Relaxed surfaces of Fe2NbAl (Fm-3m)

Miller indices refer to the conventional cell with roughly a = 5.9 Å. A slab's termination, or an adsorbate's site, needn't be the most stable one. Unless it was free, the lattice is the bulk crystal's, which may come from another functional.

A (210) slab (16 Al, 32 Fe and 16 Nb atoms), relaxed in r2SCAN:
64
Lattice="5.8753 0 0 0 13.1376 0 0 0 25.2901" pbc="T T F"
Nb 0 3.803 7.498
Al 2.938 3.818 7.475
Fe 1.47 2.026 8.201
Fe 4.406 2.026 8.201
Fe 1.405 8.529 8.248
Fe 4.471 8.529 8.248
Al 2.938 0.002 8.606
Nb 2.938 6.688 8.631
Al 0 6.573 8.673
Nb 0 13.093 8.707
Fe 1.447 4.618 9.324
Fe 4.429 4.618 9.324
Fe 1.549 11.202 9.408
Fe 4.326 11.202 9.408
Al 2.938 9.213 10.029
Nb 0 9.255 9.989
Al 0 2.63 10.073
Nb 2.938 2.615 10.064
Fe 1.489 7.208 10.641
Fe 4.386 7.208 10.641
Fe 1.442 0.644 10.662
Fe 4.433 0.644 10.662
Nb 0 5.267 11.323
Al 2.938 5.257 11.307
Al 0 11.813 11.316
Nb 2.938 11.828 11.316
Fe 1.466 3.291 12.015
Fe 4.41 3.291 12.015
Fe 1.472 9.85 12.001
Fe 4.404 9.85 12.001
Al 0 7.894 12.619
Nb 2.938 7.896 12.627
Nb 0 1.301 12.663
Al 2.938 1.302 12.671
Fe 1.472 5.905 13.275
Fe 4.403 5.905 13.275
Fe 1.466 12.484 13.289
Fe 4.409 12.484 13.289
Al 0 3.94 13.983
Nb 2.938 3.93 13.967
Nb 0 10.506 13.974
Al 2.938 10.521 13.974
Fe 1.448 1.988 14.649
Fe 4.427 1.988 14.649
Fe 1.495 8.553 14.628
Fe 4.38 8.553 14.628
Nb 0 6.582 15.226
Al 2.938 6.566 15.217
Al 0 13.121 15.261
Nb 2.938 13.079 15.301
Fe 1.388 11.132 15.882
Fe 4.487 11.132 15.882
Fe 1.491 4.579 15.966
Fe 4.384 4.579 15.966
Al 2.938 2.623 16.617
Nb 2.938 9.241 16.583
Nb 0 2.508 16.66
Al 0 9.194 16.684
Fe 1.533 0.667 17.042
Fe 4.342 0.667 17.042
Fe 1.468 7.171 17.089
Fe 4.407 7.171 17.089
Al 0 5.378 17.815
Nb 2.938 5.393 17.792
